Relaxed structures from a DFT study of the hcp Ru(0001) / D513 Pd2Al3(11-20) junction

They can include metastable forms and reference structures, such as a clean host or a free molecule. Learned potentials proposed many of the starting structures, and made any amorphous part.

The stack (30 Al, 20 Pd and 60 Ru atoms), relaxed in r2SCAN under constraints:
110
Lattice="5.2855 0 0 0 14.3311 0 0 0 33" pbc="T T F"
Ru 0 1.585 6.5
Ru 2.643 1.585 6.5
Ru 1.321 3.973 6.5
Ru 3.964 3.973 6.5
Ru 0 6.362 6.5
Ru 2.643 6.362 6.5
Ru 1.321 8.75 6.5
Ru 3.964 8.75 6.5
Ru 0 11.139 6.5
Ru 2.643 11.139 6.5
Ru 1.321 13.527 6.5
Ru 3.964 13.527 6.5
Ru 0 0.008 8.633
Ru 2.643 0.008 8.633
Ru 1.321 2.396 8.633
Ru 3.964 2.396 8.633
Ru 0 4.785 8.633
Ru 2.643 4.785 8.633
Ru 1.321 7.173 8.633
Ru 3.964 7.173 8.633
Ru 0 9.562 8.633
Ru 2.643 9.562 8.633
Ru 1.321 11.95 8.633
Ru 3.964 11.95 8.633
Ru 2.643 1.583 10.786
Ru 5.284 1.588 10.785
Ru 1.319 3.97 10.79
Ru 3.965 3.969 10.781
Ru 5.275 6.346 10.768
Ru 2.641 6.354 10.765
Ru 1.317 8.74 10.754
Ru 3.957 8.738 10.752
Ru 2.637 11.139 10.76
Ru 5.282 11.135 10.756
Ru 1.318 13.529 10.773
Ru 3.967 13.533 10.777
Ru 0.012 0.021 12.926
Ru 1.326 2.394 12.937
Ru 3.971 2.389 12.942
Ru 2.652 4.782 12.921
Ru 5.281 4.771 12.941
Ru 1.309 7.155 12.875
Ru 3.951 7.177 12.912
Ru 2.634 9.547 12.876
Ru 5.27 9.546 12.857
Ru 1.306 11.934 12.885
Ru 3.974 11.937 12.877
Ru 2.652 14.322 12.912
Ru 1.28 8.748 14.932
Ru 2.645 11.135 14.926
Ru 2.661 1.524 15.036
Ru 0.017 1.563 15.039
Ru 3.97 3.929 15.025
Ru 1.336 3.988 15.049
Ru 2.618 6.397 14.975
Ru 5.282 6.405 15.018
Ru 3.935 8.799 14.989
Ru 5.279 11.09 14.973
Ru 1.34 13.46 14.98
Ru 3.971 13.461 15.001
Al 2.137 9.876 17.098
Al 3.926 0.548 17.194
Al 2.022 2.754 17.175
Al 0.152 4.944 17.179
Al 3.924 7.461 17.184
Al 0.203 12.361 17.208
Pd 1.22 0.429 17.342
Pd 2.874 5.073 17.33
Pd 1.202 7.414 17.319
Pd 2.921 12.4 17.32
Al 0.188 8.69 19.303
Pd 2.908 8.718 19.291
Pd 1.225 11.094 19.282
Al 3.942 11.131 19.31
Al 0.17 1.545 19.385
Pd 2.902 1.57 19.38
Pd 1.196 3.933 19.378
Al 3.928 3.951 19.379
Al 2.084 6.318 19.367
Al 2.041 13.503 19.36
Al 3.934 7.553 21.429
Al 2.058 9.911 21.42
Al 0.187 12.267 21.425
Pd 2.906 12.294 21.448
Pd 1.208 0.346 21.466
Al 3.934 0.36 21.461
Al 2.054 2.747 21.469
Al 0.177 5.133 21.462
Pd 2.903 5.143 21.47
Pd 1.212 7.529 21.452
Al 0.181 1.539 23.551
Pd 2.9 1.552 23.551
Pd 1.215 3.939 23.551
Al 3.934 3.952 23.551
Al 2.058 6.328 23.551
Al 0.181 8.705 23.551
Pd 2.9 8.718 23.551
Pd 1.215 11.104 23.551
Al 3.934 11.117 23.551
Al 2.058 13.494 23.551
Pd 1.215 0.356 25.658
Al 3.934 0.369 25.658
Al 2.058 2.745 25.658
Al 0.181 5.122 25.658
Pd 2.9 5.135 25.658
Pd 1.215 7.522 25.658
Al 3.934 7.535 25.658
Al 2.058 9.911 25.658
Al 0.181 12.287 25.658
Pd 2.9 12.301 25.658

The stack (30 Al, 20 Pd and 60 Ru atoms), relaxed in r2SCAN under constraints:
110
Lattice="5.2855 0 0 0 14.3311 0 0 0 33" pbc="T T F"
Ru 0 1.585 6.5
Ru 2.643 1.585 6.5
Ru 1.321 3.973 6.5
Ru 3.964 3.973 6.5
Ru 0 6.362 6.5
Ru 2.643 6.362 6.5
Ru 1.321 8.75 6.5
Ru 3.964 8.75 6.5
Ru 0 11.139 6.5
Ru 2.643 11.139 6.5
Ru 1.321 13.527 6.5
Ru 3.964 13.527 6.5
Ru 0 0.008 8.633
Ru 2.643 0.008 8.633
Ru 1.321 2.396 8.633
Ru 3.964 2.396 8.633
Ru 0 4.785 8.633
Ru 2.643 4.785 8.633
Ru 1.321 7.173 8.633
Ru 3.964 7.173 8.633
Ru 0 9.562 8.633
Ru 2.643 9.562 8.633
Ru 1.321 11.95 8.633
Ru 3.964 11.95 8.633
Ru 2.646 1.59 10.78
Ru 5.283 1.588 10.775
Ru 1.318 3.97 10.786
Ru 3.96 3.977 10.785
Ru 2.64 6.356 10.779
Ru 5.278 6.357 10.788
Ru 1.318 8.742 10.764
Ru 3.95 8.735 10.764
Ru 2.637 11.127 10.75
Ru 5.283 11.13 10.754
Ru 1.319 13.529 10.761
Ru 3.963 13.525 10.758
Ru 1.33 2.38 12.918
Ru 3.974 2.41 12.929
Ru 2.639 4.778 12.942
Ru 5.28 4.785 12.939
Ru 1.321 7.171 12.917
Ru 3.949 7.161 12.938
Ru 5.271 9.541 12.869
Ru 2.626 9.569 12.91
Ru 1.322 11.938 12.874
Ru 3.955 11.935 12.855
Ru 2.661 14.329 12.882
Ru 5.281 14.323 12.888
Ru 5.26 11.133 14.922
Ru 1.346 13.518 14.933
Ru 0.019 1.514 14.98
Ru 2.647 1.516 15.019
Ru 1.324 3.918 15.04
Ru 3.963 3.959 15.036
Ru 2.628 6.322 15.026
Ru 5.28 6.385 15.044
Ru 1.29 8.786 14.975
Ru 3.951 8.794 15.001
Ru 2.626 11.186 14.986
Ru 3.984 13.472 14.977
Al 0.611 12.321 17.102
Al 4.038 0.421 17.202
Al 2.508 2.95 17.199
Al 0.603 5.136 17.172
Al 4.026 7.342 17.173
Al 2.485 9.846 17.186
Pd 1.476 0.484 17.325
Pd 5.08 2.817 17.341
Pd 1.454 7.459 17.329
Pd 5.05 9.826 17.312
Pd 1.462 11.124 19.28
Al 4.029 11.089 19.3
Al 2.495 13.53 19.307
Pd 5.062 13.5 19.288
Al 0.597 1.575 19.369
Al 4.027 3.946 19.383
Pd 1.474 3.967 19.382
Pd 5.054 6.33 19.374
Al 2.502 6.351 19.379
Al 0.649 8.719 19.355
Al 4.03 0.338 21.428
Pd 1.465 0.362 21.449
Pd 5.058 9.928 21.446
Al 2.493 9.956 21.423
Al 0.621 12.309 21.418
Pd 5.056 2.749 21.469
Al 2.498 2.759 21.462
Al 0.62 5.149 21.468
Pd 1.467 7.546 21.466
Al 4.027 7.533 21.458
Al 0.619 1.563 23.549
Al 4.028 3.94 23.549
Pd 1.462 3.953 23.549
Pd 5.062 6.34 23.549
Al 2.496 6.353 23.549
Al 0.619 8.729 23.549
Pd 1.462 11.119 23.549
Al 4.028 11.105 23.549
Al 2.496 13.518 23.549
Pd 5.062 13.505 23.549
Pd 1.462 0.37 25.656
Al 4.028 0.357 25.656
Al 2.496 2.77 25.656
Pd 5.062 2.757 25.656
Al 0.619 5.146 25.656
Pd 1.462 7.536 25.656
Al 4.028 7.523 25.656
Al 2.496 9.935 25.656
Pd 5.062 9.922 25.656
Al 0.619 12.312 25.656

The stack (30 Al, 20 Pd and 60 Ru atoms), relaxed in r2SCAN under constraints:
110
Lattice="5.2855 0 0 0 14.3311 0 0 0 33" pbc="T T F"
Ru 0 1.585 6.5
Ru 2.643 1.585 6.5
Ru 1.321 3.973 6.5
Ru 3.964 3.973 6.5
Ru 0 6.362 6.5
Ru 2.643 6.362 6.5
Ru 1.321 8.75 6.5
Ru 3.964 8.75 6.5
Ru 0 11.139 6.5
Ru 2.643 11.139 6.5
Ru 1.321 13.527 6.5
Ru 3.964 13.527 6.5
Ru 0 0.008 8.633
Ru 2.643 0.008 8.633
Ru 1.321 2.396 8.633
Ru 3.964 2.396 8.633
Ru 0 4.785 8.633
Ru 2.643 4.785 8.633
Ru 1.321 7.173 8.633
Ru 3.964 7.173 8.633
Ru 0 9.562 8.633
Ru 2.643 9.562 8.633
Ru 1.321 11.95 8.633
Ru 3.964 11.95 8.633
Ru 0 1.589 10.773
Ru 2.651 1.591 10.785
Ru 1.321 3.972 10.786
Ru 3.963 3.971 10.785
Ru 2.639 6.357 10.775
Ru 5.277 6.353 10.782
Ru 1.316 8.739 10.76
Ru 3.951 8.733 10.758
Ru 2.633 11.129 10.752
Ru 5.283 11.134 10.753
Ru 1.321 13.53 10.763
Ru 3.971 13.531 10.768
Ru 0.016 0.028 12.915
Ru 2.662 0.004 12.89
Ru 1.331 2.385 12.914
Ru 3.985 2.405 12.94
Ru 2.65 4.778 12.937
Ru 5.276 4.778 12.927
Ru 1.315 7.156 12.906
Ru 3.945 7.158 12.932
Ru 5.269 9.543 12.869
Ru 2.621 9.552 12.891
Ru 1.315 11.942 12.877
Ru 3.961 11.933 12.858
Ru 5.263 11.119 14.921
Ru 0.032 1.538 15.02
Ru 2.659 1.541 15.044
Ru 1.325 3.943 15.012
Ru 2.612 6.334 15.013
Ru 5.271 6.366 15.043
Ru 1.273 8.747 14.965
Ru 3.94 8.786 14.983
Ru 2.628 11.163 14.951
Ru 1.345 13.512 14.953
Ru 3.982 13.466 14.961
Ru 3.943 3.945 15.069
Al 4.063 0.53 17.146
Al 0.166 4.813 17.122
Al 0.533 12.343 17.116
Al 2.417 3.042 17.15
Al 3.932 7.338 17.159
Al 2.34 9.764 17.156
Pd 1.451 0.533 17.334
Pd 1.336 7.347 17.313
Pd 4.935 9.834 17.313
Pd 3.173 12.344 17.358
Al 0.545 1.629 19.302
Pd 1.365 3.965 19.327
Pd 4.953 6.284 19.329
Al 0.558 8.685 19.321
Pd 1.378 11.113 19.29
Pd 4.971 13.565 19.294
Al 3.919 3.952 19.407
Al 2.402 6.351 19.368
Al 3.981 11.044 19.377
Al 2.378 13.601 19.39
Pd 1.359 0.375 21.447
Pd 4.956 2.744 21.428
Al 3.946 7.508 21.428
Al 2.408 9.938 21.432
Pd 4.982 9.918 21.437
Al 0.525 12.314 21.415
Al 3.932 0.357 21.452
Al 2.39 2.771 21.46
Al 0.541 5.144 21.453
Pd 1.372 7.54 21.451
Al 0.525 1.561 23.541
Al 3.934 3.938 23.541
Pd 1.368 3.951 23.541
Pd 4.968 6.337 23.541
Al 2.402 6.351 23.541
Al 0.525 8.727 23.541
Pd 1.368 11.116 23.541
Al 3.934 11.103 23.541
Al 2.402 13.516 23.541
Pd 4.968 13.503 23.541
Pd 1.368 0.368 25.648
Al 3.934 0.355 25.648
Al 2.402 2.768 25.648
Pd 4.968 2.755 25.648
Al 0.525 5.144 25.648
Pd 1.368 7.534 25.648
Al 3.934 7.52 25.648
Al 2.402 9.933 25.648
Pd 4.968 9.92 25.648
Al 0.525 12.31 25.648

The stack (30 Al, 20 Pd and 60 Ru atoms), relaxed in r2SCAN under constraints:
110
Lattice="5.2855 0 0 0 14.3311 0 0 0 33" pbc="T T F"
Ru 0 1.585 6.5
Ru 2.643 1.585 6.5
Ru 1.321 3.973 6.5
Ru 3.964 3.973 6.5
Ru 0 6.362 6.5
Ru 2.643 6.362 6.5
Ru 1.321 8.75 6.5
Ru 3.964 8.75 6.5
Ru 0 11.139 6.5
Ru 2.643 11.139 6.5
Ru 1.321 13.527 6.5
Ru 3.964 13.527 6.5
Ru 0 0.008 8.633
Ru 2.643 0.008 8.633
Ru 1.321 2.396 8.633
Ru 3.964 2.396 8.633
Ru 0 4.785 8.633
Ru 2.643 4.785 8.633
Ru 1.321 7.173 8.633
Ru 3.964 7.173 8.633
Ru 0 9.562 8.633
Ru 2.643 9.562 8.633
Ru 1.321 11.95 8.633
Ru 3.964 11.95 8.633
Ru 2.643 1.584 10.765
Ru 5.278 1.585 10.768
Ru 1.323 3.974 10.778
Ru 3.965 3.978 10.781
Ru 0 6.359 10.787
Ru 2.648 6.359 10.776
Ru 1.321 8.749 10.771
Ru 3.958 8.74 10.769
Ru 2.627 11.126 10.765
Ru 5.283 11.132 10.761
Ru 1.315 13.521 10.756
Ru 3.958 13.525 10.757
Ru 2.634 0 12.873
Ru 1.333 2.373 12.89
Ru 3.952 2.404 12.918
Ru 0.01 4.785 12.927
Ru 2.658 4.783 12.931
Ru 1.337 7.164 12.917
Ru 3.97 7.163 12.937
Ru 2.633 9.551 12.921
Ru 5.279 9.559 12.902
Ru 3.95 11.932 12.861
Ru 1.299 11.955 12.917
Ru 5.283 14.318 12.883
Ru 0.005 1.56 14.926
Ru 3.913 13.492 14.946
Ru 2.643 1.54 14.999
Ru 1.35 3.901 15.011
Ru 3.999 3.945 15.036
Ru 2.664 6.316 15.014
Ru 0.031 6.363 15.047
Ru 1.308 8.749 14.977
Ru 3.979 8.768 15.028
Ru 5.231 11.135 14.973
Ru 2.621 11.178 14.996
Ru 1.299 13.565 15.009
Al 4.897 0.169 17.058
Al 2.7 3.005 17.131
Al 1.076 12.134 17.113
Al 0.652 5.057 17.161
Al 4.171 7.269 17.199
Al 2.672 9.704 17.155
Pd 5.278 2.685 17.327
Pd 1.606 7.353 17.338
Pd 5.274 9.698 17.347
Pd 3.643 12.165 17.379
Al 0.71 1.414 19.329
Pd 1.735 10.937 19.341
Pd 0.068 13.338 19.32
Pd 1.68 3.77 19.358
Al 4.23 3.787 19.409
Al 2.687 6.18 19.37
Pd 5.251 6.165 19.389
Al 0.882 8.548 19.395
Al 4.325 10.85 19.438
Al 2.75 13.309 19.451
Pd 1.699 0.212 21.406
Al 4.27 0.181 21.482
Al 2.716 2.601 21.466
Pd 5.28 2.583 21.487
Al 0.86 4.973 21.471
Al 4.247 7.339 21.475
Pd 1.691 7.365 21.49
Pd 0.018 9.739 21.494
Al 2.732 9.764 21.482
Al 0.84 12.138 21.469
Al 0.853 1.39 23.572
Pd 1.695 3.78 23.572
Al 4.261 3.766 23.572
Pd 0.01 6.166 23.572
Al 2.729 6.179 23.572
Al 0.853 8.556 23.572
Pd 1.695 10.945 23.572
Al 4.261 10.932 23.572
Pd 0.01 13.332 23.572
Al 2.729 13.345 23.572
Pd 1.695 0.197 25.679
Al 4.261 0.184 25.679
Pd 0.01 2.583 25.679
Al 2.729 2.596 25.679
Al 0.853 4.973 25.679
Al 4.261 7.349 25.679
Pd 1.695 7.362 25.679
Pd 0.01 9.749 25.679
Al 2.729 9.762 25.679
Al 0.853 12.138 25.679

The stack (30 Al, 20 Pd and 60 Ru atoms), relaxed in r2SCAN under constraints:
110
Lattice="5.2855 0 0 0 14.3311 0 0 0 33" pbc="T T F"
Ru 0 1.585 6.5
Ru 2.643 1.585 6.5
Ru 1.321 3.973 6.5
Ru 3.964 3.973 6.5
Ru 0 6.362 6.5
Ru 2.643 6.362 6.5
Ru 1.321 8.75 6.5
Ru 3.964 8.75 6.5
Ru 0 11.139 6.5
Ru 2.643 11.139 6.5
Ru 1.321 13.527 6.5
Ru 3.964 13.527 6.5
Ru 0 0.008 8.633
Ru 2.643 0.008 8.633
Ru 1.321 2.396 8.633
Ru 3.964 2.396 8.633
Ru 0 4.785 8.633
Ru 2.643 4.785 8.633
Ru 1.321 7.173 8.633
Ru 3.964 7.173 8.633
Ru 0 9.562 8.633
Ru 2.643 9.562 8.633
Ru 1.321 11.95 8.633
Ru 3.964 11.95 8.633
Ru 2.637 1.572 10.756
Ru 5.281 1.576 10.757
Ru 1.313 3.971 10.76
Ru 3.961 3.968 10.754
Ru 2.644 6.365 10.772
Ru 5.282 6.362 10.768
Ru 1.327 8.753 10.786
Ru 3.961 8.751 10.776
Ru 0 11.138 10.784
Ru 2.641 11.135 10.784
Ru 1.32 13.52 10.769
Ru 3.954 13.519 10.781
Ru 2.623 0 12.929
Ru 1.313 2.385 12.876
Ru 3.954 2.387 12.87
Ru 2.649 4.767 12.873
Ru 5.264 4.775 12.887
Ru 1.332 7.166 12.903
Ru 3.977 7.187 12.913
Ru 0.006 9.552 12.91
Ru 2.656 9.565 12.936
Ru 1.329 11.948 12.934
Ru 3.955 11.943 12.923
Ru 5.282 14.32 12.887
Ru 5.244 1.576 14.94
Ru 1.306 3.972 14.922
Ru 2.621 1.636 14.994
Ru 3.937 3.932 14.979
Ru 0.02 6.328 14.979
Ru 2.649 6.301 14.972
Ru 1.33 8.714 15.028
Ru 3.994 8.7 15.018
Ru 0.007 11.118 15.007
Ru 1.282 13.505 15.012
Ru 3.957 13.546 15.033
Ru 2.631 11.105 15.064
Al 2.563 0.201 17.085
Al 0.992 2.677 17.072
Al 1.126 10.246 17.123
Al 4.126 12.006 17.099
Al 4.302 5.287 17.197
Al 2.695 7.725 17.166
Pd 5.175 0.26 17.307
Pd 1.725 5.234 17.295
Pd 0.016 7.728 17.316
Pd 0.032 3.961 19.246
Al 0.903 13.432 19.226
Pd 1.705 1.534 19.263
Al 4.283 1.655 19.268
Al 2.733 3.998 19.286
Al 0.846 6.381 19.304
Pd 1.675 8.783 19.33
Pd 5.246 11.118 19.319
Pd 3.506 13.482 19.322
Al 4.235 8.711 19.364
Al 2.68 11.051 19.394
Pd 5.276 0.363 21.391
Al 0.851 2.762 21.389
Al 4.265 5.124 21.398
Pd 1.694 5.15 21.414
Pd 5.284 7.524 21.429
Al 2.711 7.552 21.426
Al 0.812 9.929 21.439
Pd 1.707 12.342 21.414
Al 2.702 0.442 21.474
Al 4.285 12.277 21.513
Pd 1.689 1.569 23.523
Al 4.256 1.556 23.523
Pd 0.004 3.956 23.523
Al 2.723 3.969 23.523
Al 0.847 6.345 23.523
Pd 1.689 8.735 23.523
Al 4.256 8.722 23.523
Pd 0.004 11.121 23.523
Al 2.723 11.134 23.523
Al 0.847 13.511 23.523
Pd 0.004 0.373 25.63
Al 2.723 0.386 25.63
Al 0.847 2.762 25.63
Al 4.256 5.139 25.63
Pd 1.689 5.152 25.63
Pd 0.004 7.538 25.63
Al 2.723 7.552 25.63
Al 0.847 9.928 25.63
Pd 1.689 12.318 25.63
Al 4.256 12.304 25.63

The stack (30 Al, 20 Pd and 60 Ru atoms), relaxed in r2SCAN under constraints:
110
Lattice="5.2855 0 0 0 14.3311 0 0 0 33" pbc="T T F"
Ru 0 1.585 6.5
Ru 2.643 1.585 6.5
Ru 1.321 3.973 6.5
Ru 3.964 3.973 6.5
Ru 0 6.362 6.5
Ru 2.643 6.362 6.5
Ru 1.321 8.75 6.5
Ru 3.964 8.75 6.5
Ru 0 11.139 6.5
Ru 2.643 11.139 6.5
Ru 1.321 13.527 6.5
Ru 3.964 13.527 6.5
Ru 0 0.008 8.633
Ru 2.643 0.008 8.633
Ru 1.321 2.396 8.633
Ru 3.964 2.396 8.633
Ru 0 4.785 8.633
Ru 2.643 4.785 8.633
Ru 1.321 7.173 8.633
Ru 3.964 7.173 8.633
Ru 0 9.562 8.633
Ru 2.643 9.562 8.633
Ru 1.321 11.95 8.633
Ru 3.964 11.95 8.633
Ru 2.63 1.57 10.759
Ru 5.278 1.577 10.76
Ru 1.309 3.963 10.751
Ru 3.958 3.967 10.754
Ru 2.647 6.365 10.766
Ru 5.28 6.36 10.762
Ru 1.329 8.756 10.785
Ru 3.966 8.754 10.774
Ru 0.004 11.138 10.788
Ru 2.644 11.141 10.783
Ru 1.321 13.521 10.774
Ru 3.957 13.518 10.783
Ru 0.001 0 12.899
Ru 1.295 2.389 12.889
Ru 3.946 2.377 12.874
Ru 2.634 4.766 12.863
Ru 5.268 4.779 12.876
Ru 1.333 7.157 12.883
Ru 3.976 7.189 12.917
Ru 0.013 9.553 12.911
Ru 2.671 9.574 12.942
Ru 1.337 11.939 12.948
Ru 3.966 11.938 12.934
Ru 2.627 14.32 12.933
Ru 1.291 3.998 14.943
Ru 3.922 3.955 14.947
Ru 2.653 6.313 14.937
Ru 2.607 1.614 14.972
Ru 5.23 1.571 14.981
Ru 0.014 6.356 14.971
Ru 1.347 8.694 15.016
Ru 4.005 8.707 15.028
Ru 1.288 13.5 15.011
Ru 3.965 13.539 15.043
Ru 0.028 11.093 15.056
Ru 2.642 11.106 15.054
Al 2.63 0.124 17.102
Al 1.026 2.641 17.14
Al 2.855 7.661 17.127
Al 1.19 10.128 17.14
Al 4.218 12.041 17.118
Al 4.634 5.068 17.179
Pd 3.686 2.608 17.317
Pd 1.939 5.13 17.311
Pd 0.029 0.147 17.366
Pd 0.193 7.655 17.362
Pd 1.936 1.453 19.305
Al 2.809 3.886 19.3
Pd 3.633 6.327 19.297
Pd 1.92 8.748 19.32
Al 2.752 11.062 19.279
Pd 3.607 13.373 19.324
Al 4.637 1.545 19.416
Al 0.943 6.236 19.382
Al 0.915 13.413 19.442
Al 4.618 8.703 19.452
Al 2.813 0.31 21.442
Al 0.91 2.676 21.432
Pd 3.618 2.717 21.447
Pd 1.943 5.075 21.437
Al 4.653 5.125 21.427
Al 2.733 7.481 21.434
Pd 3.607 9.882 21.429
Pd 1.927 12.245 21.434
Al 0.893 9.863 21.477
Al 4.644 12.262 21.472
Pd 1.931 1.508 23.543
Al 4.65 1.521 23.543
Al 2.773 3.898 23.543
Al 0.897 6.274 23.543
Pd 3.616 6.287 23.543
Pd 1.931 8.674 23.543
Al 4.65 8.687 23.543
Al 2.773 11.063 23.543
Al 0.897 13.44 23.543
Pd 3.616 13.453 23.543
Al 2.773 0.315 25.65
Al 0.897 2.691 25.65
Pd 3.616 2.704 25.65
Pd 1.931 5.091 25.65
Al 4.65 5.104 25.65
Al 2.773 7.481 25.65
Al 0.897 9.857 25.65
Pd 3.616 9.87 25.65
Pd 1.931 12.257 25.65
Al 4.65 12.27 25.65

One of the parted halves (60 Ru atoms), relaxed in r2SCAN with the first 24 atoms held:
60
Lattice="5.2855 0 0 0 14.3311 0 0 0 33" pbc="T T F"
Ru 0 1.585 6.5
Ru 2.643 1.585 6.5
Ru 1.321 3.973 6.5
Ru 3.964 3.973 6.5
Ru 0 6.362 6.5
Ru 2.643 6.362 6.5
Ru 1.321 8.75 6.5
Ru 3.964 8.75 6.5
Ru 0 11.139 6.5
Ru 2.643 11.139 6.5
Ru 1.321 13.527 6.5
Ru 3.964 13.527 6.5
Ru 0 0.008 8.633
Ru 2.643 0.008 8.633
Ru 1.321 2.396 8.633
Ru 3.964 2.396 8.633
Ru 0 4.785 8.633
Ru 2.643 4.785 8.633
Ru 1.321 7.173 8.633
Ru 3.964 7.173 8.633
Ru 0 9.562 8.633
Ru 2.643 9.562 8.633
Ru 1.321 11.95 8.633
Ru 3.964 11.95 8.633
Ru 2.64 1.583 10.766
Ru 5.282 1.583 10.766
Ru 1.318 3.972 10.766
Ru 3.961 3.972 10.767
Ru 2.639 6.361 10.766
Ru 5.282 6.361 10.766
Ru 1.318 8.749 10.766
Ru 3.961 8.749 10.766
Ru 2.64 11.138 10.766
Ru 5.282 11.138 10.766
Ru 1.318 13.526 10.766
Ru 3.961 13.526 10.766
Ru 0 0.005 12.917
Ru 2.643 0.004 12.917
Ru 1.321 2.393 12.916
Ru 3.964 2.392 12.917
Ru 0 4.782 12.917
Ru 2.642 4.782 12.916
Ru 1.321 7.17 12.916
Ru 3.964 7.17 12.915
Ru 0 9.559 12.917
Ru 2.643 9.559 12.917
Ru 1.322 11.946 12.916
Ru 3.964 11.947 12.916
Ru 2.64 1.567 14.969
Ru 5.284 1.569 14.97
Ru 1.32 3.957 14.97
Ru 3.961 3.956 14.969
Ru 2.64 6.345 14.97
Ru 5.284 6.346 14.97
Ru 1.32 8.733 14.969
Ru 3.962 8.733 14.969
Ru 2.642 11.123 14.97
Ru 5.284 11.122 14.97
Ru 1.32 13.509 14.969
Ru 3.962 13.512 14.97

One of the parted halves (30 Al and 20 Pd atoms), relaxed in r2SCAN with the first 20 atoms held:
50
Lattice="5.2855 0 0 0 14.3311 0 0 0 33" pbc="T T F"
Al 0.619 1.563 23.549
Al 4.028 3.94 23.549
Pd 1.462 3.953 23.549
Pd 5.062 6.34 23.549
Al 2.496 6.353 23.549
Al 0.619 8.729 23.549
Pd 1.462 11.119 23.549
Al 4.028 11.105 23.549
Al 2.496 13.518 23.549
Pd 5.062 13.505 23.549
Pd 1.462 0.37 25.656
Al 4.028 0.357 25.656
Al 2.496 2.77 25.656
Pd 5.062 2.757 25.656
Al 0.619 5.146 25.656
Pd 1.462 7.536 25.656
Al 4.028 7.523 25.656
Al 2.496 9.935 25.656
Pd 5.062 9.922 25.656
Al 0.619 12.312 25.656
Al 0.62 5.146 17.22
Al 0.62 12.312 17.22
Pd 1.438 0.354 17.307
Al 4.037 0.424 17.313
Al 2.486 2.704 17.312
Pd 5.085 2.773 17.305
Pd 1.439 7.519 17.306
Al 4.037 7.59 17.313
Al 2.487 9.869 17.312
Pd 5.085 9.939 17.306
Al 0.619 1.564 19.335
Al 4.032 3.938 19.308
Al 2.492 6.354 19.308
Al 0.62 8.729 19.335
Al 4.031 11.103 19.308
Al 2.492 13.52 19.309
Pd 1.472 3.968 19.402
Pd 5.052 6.325 19.401
Pd 1.472 11.134 19.402
Pd 5.052 13.49 19.401
Pd 1.469 0.377 21.449
Pd 5.055 2.749 21.45
Pd 1.469 7.543 21.449
Pd 5.054 9.915 21.449
Al 4.018 0.358 21.451
Al 2.506 2.769 21.451
Al 0.619 5.146 21.469
Al 4.018 7.523 21.451
Al 2.506 9.935 21.451
Al 0.619 12.312 21.469
